Relaxed surfaces of LuTaSn2Ru4 (I41/amd)

Miller indices refer to the conventional cell with roughly a = 6.4 Å, c = 12.8 Å. A slab's termination, or an adsorbate's site, needn't be the most stable one. Unless it was free, the lattice is the bulk crystal's, which may come from another functional.

A (110) slab (6 Lu, 24 Ru, 12 Sn and 6 Ta atoms), relaxed in r2SCAN:
48
Lattice="7.8383 0 0 -2.5862 7.3993 0 0 0 26.7218" pbc="T T F"
Sn 5.203 1.845 7.512
Sn 0.049 5.555 7.512
Lu 2.626 3.7 7.565
Ta 0 0 7.848
Ru 2.555 0.839 7.786
Ru 2.697 6.561 7.786
Ru -0.103 2.782 7.868
Ru 5.355 4.617 7.868
Ru 6.582 0.967 9.891
Ta -1.293 3.7 9.928
Ru -1.33 6.433 9.891
Lu 3.919 0 9.963
Sn 1.362 1.855 9.964
Ru 3.961 2.825 9.994
Ru 1.291 4.575 9.994
Sn 3.89 5.545 9.964
Lu 0 0 12.226
Sn 5.267 1.827 12.222
Ru 0.055 2.831 12.17
Ta 2.626 3.7 12.205
Ru 5.197 4.568 12.17
Sn -0.015 5.572 12.222
Ru 2.655 0.979 12.31
Ru 2.597 6.421 12.31
Ru 3.89 2.721 14.412
Ru 1.362 4.678 14.412
Ta 3.919 0 14.517
Sn 1.278 1.872 14.499
Lu -1.293 3.7 14.495
Sn 3.974 5.527 14.499
Ru 6.49 0.869 14.552
Ru -1.238 6.531 14.552
Ru 2.584 0.875 16.727
Ru 2.668 6.524 16.727
Ta 0 0 16.794
Sn 5.183 1.845 16.758
Ru -0.037 2.733 16.831
Lu 2.626 3.7 16.759
Ru 5.289 4.666 16.831
Sn 0.069 5.554 16.758
Ru 6.649 0.917 18.854
Ru 3.99 2.861 18.936
Ta -1.293 3.7 18.874
Ru 1.262 4.538 18.936
Ru -1.396 6.482 18.854
Lu 3.919 0 19.157
Sn 1.342 1.855 19.21
Sn 3.91 5.544 19.21

A (102) slab (10 Lu, 40 Ru, 20 Sn and 10 Ta atoms), relaxed in r2SCAN:
80
Lattice="6.4162 0 0 0 18.1132 0 0 0 24.4358" pbc="T T F"
Lu 0 -0.001 7.544
Sn 3.208 0.124 7.546
Sn 3.208 4.624 7.529
Sn 3.208 8.945 7.484
Sn 3.208 13.499 7.462
Lu 0 13.566 7.544
Ru 1.614 2.444 7.775
Ru 4.803 2.444 7.775
Ru 1.519 6.799 7.837
Ru 4.897 6.799 7.837
Ru 1.814 15.852 7.824
Ru 4.603 15.852 7.824
Ta 0 4.538 7.867
Ta 0 9.052 7.897
Ru 1.711 11.192 7.863
Ru 4.705 11.192 7.863
Sn 0 15.807 9.839
Sn 0 2.207 9.923
Lu 3.208 2.277 9.949
Ru 1.605 9.093 9.926
Ru 4.811 9.093 9.926
Ta 3.208 11.309 9.939
Ru 1.686 13.567 9.882
Ru 4.73 13.567 9.882
Ta 3.208 15.848 9.908
Ru 1.506 4.529 9.999
Ru 4.91 4.529 9.999
Lu 3.208 6.774 9.992
Sn 0 11.36 9.972
Ru 1.585 18.059 9.955
Ru 4.831 18.059 9.955
Sn 0 6.812 10.069
Ru 1.596 15.913 12.101
Ru 4.82 15.913 12.101
Sn 3.208 0.022 12.184
Ru 1.503 2.247 12.218
Ru 4.913 2.247 12.218
Ru 1.694 11.303 12.218
Ru 4.722 11.303 12.218
Lu 0 13.568 12.165
Sn 3.208 13.606 12.178
Ta 0 18.095 12.161
Ta 0 4.512 12.275
Sn 3.208 4.472 12.252
Ru 1.596 6.694 12.335
Ru 4.82 6.694 12.335
Lu 0 9.039 12.271
Sn 3.208 9.001 12.257
Sn 0 15.795 14.367
Lu 3.208 15.833 14.444
Ru 1.506 18.078 14.437
Ru 4.91 18.078 14.437
Lu 3.208 2.217 14.487
Sn 0 2.287 14.513
Ru 1.585 4.548 14.481
Ru 4.831 4.548 14.481
Ta 3.208 6.759 14.528
Sn 0 11.247 14.464
Ta 3.208 11.298 14.496
Ru 1.605 13.514 14.51
Ru 4.811 13.514 14.51
Sn 0 6.8 14.597
Ru 1.686 9.04 14.554
Ru 4.73 9.04 14.554
Ta 0 13.555 16.539
Ru 1.814 6.755 16.612
Ru 4.603 6.755 16.612
Ru 1.711 11.415 16.572
Ru 4.705 11.415 16.572
Ru 1.519 15.808 16.599
Ru 4.897 15.808 16.599
Ta 0 18.069 16.569
Ru 1.614 2.049 16.661
Ru 4.803 2.049 16.661
Sn 3.208 4.369 16.889
Lu 0 4.494 16.892
Lu 0 9.041 16.892
Sn 3.208 17.983 16.907
Sn 3.208 9.108 16.974
Sn 3.208 13.662 16.952

A (101) slab (8 Lu, 32 Ru, 16 Sn and 8 Ta atoms), relaxed in r2SCAN:
64
Lattice="6.4162 0 0 0 14.3033 0 0 0 26.7088" pbc="T T F"
Ru 1.816 12.233 7.955
Ru 4.601 12.233 7.955
Sn 3.208 9.89 8.161
Lu 0 10.05 8.24
Lu 3.208 2.708 8.338
Sn 0 2.75 8.326
Ru 1.549 0.672 9.189
Ru 4.867 0.672 9.189
Ru 1.684 7.881 9.232
Ru 4.732 7.881 9.232
Sn 3.208 5.696 9.614
Ta 0 5.837 9.835
Sn 0 12.834 9.789
Ta 3.208 12.893 9.85
Ru 1.529 3.602 10.427
Ru 4.887 3.602 10.427
Ru 1.693 10.717 10.47
Ru 4.723 10.717 10.47
Ta 0 1.437 11.177
Sn 3.208 1.464 11.214
Sn 0 8.637 11.209
Ta 3.208 8.587 11.184
Ru 1.575 6.426 11.814
Ru 4.841 6.426 11.814
Ru 1.588 13.639 11.894
Ru 4.828 13.639 11.894
Lu 3.208 4.285 12.622
Lu 0 11.418 12.621
Sn 3.208 11.451 12.641
Sn 0 4.284 12.656
Ru 1.518 2.138 13.352
Ru 4.898 2.138 13.352
Ru 1.69 9.266 13.357
Ru 4.726 9.266 13.357
Lu 0 7.119 14.087
Sn 3.208 7.119 14.053
Sn 0 14.256 14.067
Lu 3.208 14.289 14.088
Ru 1.62 12.068 14.814
Ru 4.796 12.068 14.814
Ru 1.633 4.977 14.895
Ru 4.783 4.977 14.895
Ta 0 2.816 15.525
Sn 3.208 2.766 15.5
Sn 0 9.939 15.495
Ta 3.208 9.967 15.532
Ru 1.515 0.686 16.238
Ru 4.902 0.686 16.238
Ru 1.679 7.801 16.282
Ru 4.738 7.801 16.282
Ta 3.208 5.567 16.873
Ta 0 12.813 16.859
Sn 3.208 12.873 16.92
Sn 0 5.708 17.095
Ru 1.524 3.523 17.477
Ru 4.892 3.523 17.477
Ru 1.659 10.731 17.52
Ru 4.757 10.731 17.52
Lu 0 8.695 18.371
Sn 3.208 8.653 18.383
Lu 3.208 1.353 18.469
Sn 0 1.514 18.548
Ru 1.393 13.474 18.754
Ru 5.024 13.474 18.754

A (103) slab (12 Lu, 48 Ru, 24 Sn and 12 Ta atoms), relaxed in r2SCAN:
96
Lattice="11.9905 0 0 3.4333 12.3645 0 0 0 25.889" pbc="T T F"
Ru 8.145 2.946 7.731
Ru 10.608 11.825 7.737
Sn 9.506 0.69 7.805
Sn 11.215 6.873 8.046
Ta 10.312 3.725 8.286
Ta 12.061 10.038 8.289
Ru 11.862 1.628 8.701
Ru 12.804 4.837 8.675
Sn 3.368 5.718 8.71
Ru 13.622 7.796 8.677
Ru 14.473 11.038 8.703
Sn 5.091 11.911 8.711
Lu 2.619 2.594 8.831
Lu 4.306 8.8 8.832
Ru 4.131 0.292 9.545
Ru 5.113 3.81 9.554
Ru 5.815 6.489 9.58
Ru 6.78 9.98 9.572
Lu 6.799 1.44 9.685
Lu 8.442 7.646 9.679
Sn 7.718 4.557 9.803
Sn 9.399 10.665 9.803
Ru 10.308 5.475 10.233
Ru 11.158 8.54 10.235
Ru 9.467 2.348 10.262
Ru 12.048 11.653 10.265
Ta 12.862 6.418 10.733
Ta 11.126 0.239 10.756
Sn 12.029 3.331 10.793
Sn 13.73 9.493 10.798
Ru 1.682 1.116 11.134
Ru 2.587 4.363 11.14
Ru 3.387 7.299 11.148
Ru 4.284 10.542 11.143
Sn 4.248 2.148 11.556
Sn 5.949 8.338 11.58
Ta 5.101 5.237 11.664
Ta 6.822 11.43 11.652
Ru 5.913 0.027 12.082
Ru 6.769 3.108 12.078
Ru 7.636 6.223 12.065
Ru 8.484 9.28 12.066
Sn 8.497 0.969 12.489
Lu 9.385 4.049 12.5
Sn 10.223 7.15 12.469
Lu 11.095 10.24 12.506
Ru 11.092 1.82 12.941
Ru 12.001 5.095 12.941
Ru 12.799 7.995 12.947
Ru 13.708 11.271 12.948
Lu 1.715 2.85 13.383
Sn 2.586 5.94 13.42
Lu 3.425 9.041 13.389
Sn 4.312 12.121 13.4
Ru 3.463 0.699 13.807
Ru 4.326 3.811 13.823
Ru 5.174 6.868 13.824
Ru 6.041 9.983 13.811
Ta 5.988 1.661 14.237
Ta 7.709 7.854 14.225
Sn 6.861 4.752 14.309
Sn 8.562 10.942 14.333
Ru 8.526 2.548 14.746
Ru 9.422 5.792 14.741
Ru 10.222 8.727 14.749
Ru 11.128 11.974 14.755
Ta 10.241 0.487 15.133
Sn 11.07 3.597 15.091
Sn 12.772 9.76 15.096
Ta 11.939 6.672 15.156
Ru 0.762 1.438 15.624
Ru 3.343 10.742 15.627
Ru 1.652 4.55 15.654
Ru 2.502 7.615 15.656
Sn 3.41 2.426 16.086
Sn 5.092 8.533 16.086
Lu 4.368 5.444 16.21
Lu 6.01 11.65 16.204
Ru 5.245 0.433 16.344
Ru 6.03 3.111 16.317
Ru 6.995 6.601 16.309
Ru 7.697 9.28 16.335
Lu 8.503 4.29 17.057
Lu 10.191 10.496 17.058
Sn 7.718 1.179 17.178
Ru 10.327 2.052 17.186
Ru 11.178 5.295 17.212
Sn 9.442 7.373 17.179
Ru 11.997 8.253 17.214
Ru 12.938 11.462 17.188
Ta 12.739 3.052 17.6
Ta 14.488 9.365 17.603
Sn 13.585 6.217 17.843
Sn 11.861 0.036 18.084
Ru 2.202 1.266 18.152
Ru 4.665 10.144 18.158

A (211) slab (8 Lu, 32 Ru, 16 Sn and 8 Ta atoms), relaxed in r2SCAN:
64
Lattice="7.8383 0 0 -0.0399 11.9904 0 0 0 26.2667" pbc="T T F"
Ru 2.744 0.892 7.891
Sn 3.845 7.767 7.959
Ta 0.192 1.749 8.184
Ru 5.144 2.336 8.438
Sn 2.683 3.551 8.377
Ru 1.422 8.555 8.496
Lu 6.468 9.46 8.513
Ru 0.137 4.091 9.008
Ru 3.807 10.329 9.033
Lu 5.254 5.088 9.14
Sn 1.201 11.072 9.18
Ru 6.555 0.103 9.588
Ru 2.6 5.99 9.609
Sn 7.814 6.794 9.87
Ta 3.955 0.843 10.063
Ru 1.376 1.679 10.317
Ru 5.184 7.726 10.377
Ta 2.586 8.564 10.657
Sn 6.541 2.614 10.759
Ru 7.786 9.33 11.032
Ru 3.955 3.367 11.071
Lu 1.319 4.273 11.422
Sn 5.212 10.297 11.355
Ru 2.6 11.11 11.675
Ru 6.465 5.188 11.785
Sn 3.866 5.981 12.041
Lu -0.033 11.978 12.074
Ru 1.216 6.923 12.371
Ru 5.203 0.934 12.452
Sn 2.597 1.7 12.834
Ta 6.508 7.687 12.752
Ru 3.927 8.544 13.044
Ru 7.79 2.588 13.223
Sn 1.282 9.432 13.433
Ta 5.21 3.445 13.514
Ru 6.515 10.198 13.815
Ru 2.663 4.209 13.896
Sn 0.013 5.151 14.225
Lu 3.872 11.145 14.192
Ru 5.252 5.944 14.482
Ru 1.28 0.022 14.592
Lu 2.561 6.859 14.845
Sn 6.506 0.835 14.912
Ru 3.931 1.802 15.234
Ru 7.763 7.766 15.196
Sn 5.177 8.518 15.507
Ta 1.293 2.569 15.609
Ru 6.533 3.406 15.89
Ru 2.503 9.453 15.949
Ta 7.762 10.289 16.204
Sn 3.904 4.338 16.397
Ru 1.279 5.142 16.658
Ru 5.163 11.029 16.679
Sn 2.678 0.06 17.087
Lu 6.464 6.044 17.127
Ru 0.072 0.803 17.233
Ru 3.743 7.041 17.258
Lu 5.249 1.672 17.754
Ru 2.458 2.577 17.771
Ru 6.574 8.796 17.829
Sn 1.196 7.581 17.889
Ta 3.687 9.383 18.083
Sn 0.034 3.365 18.308
Ru 1.135 10.24 18.376
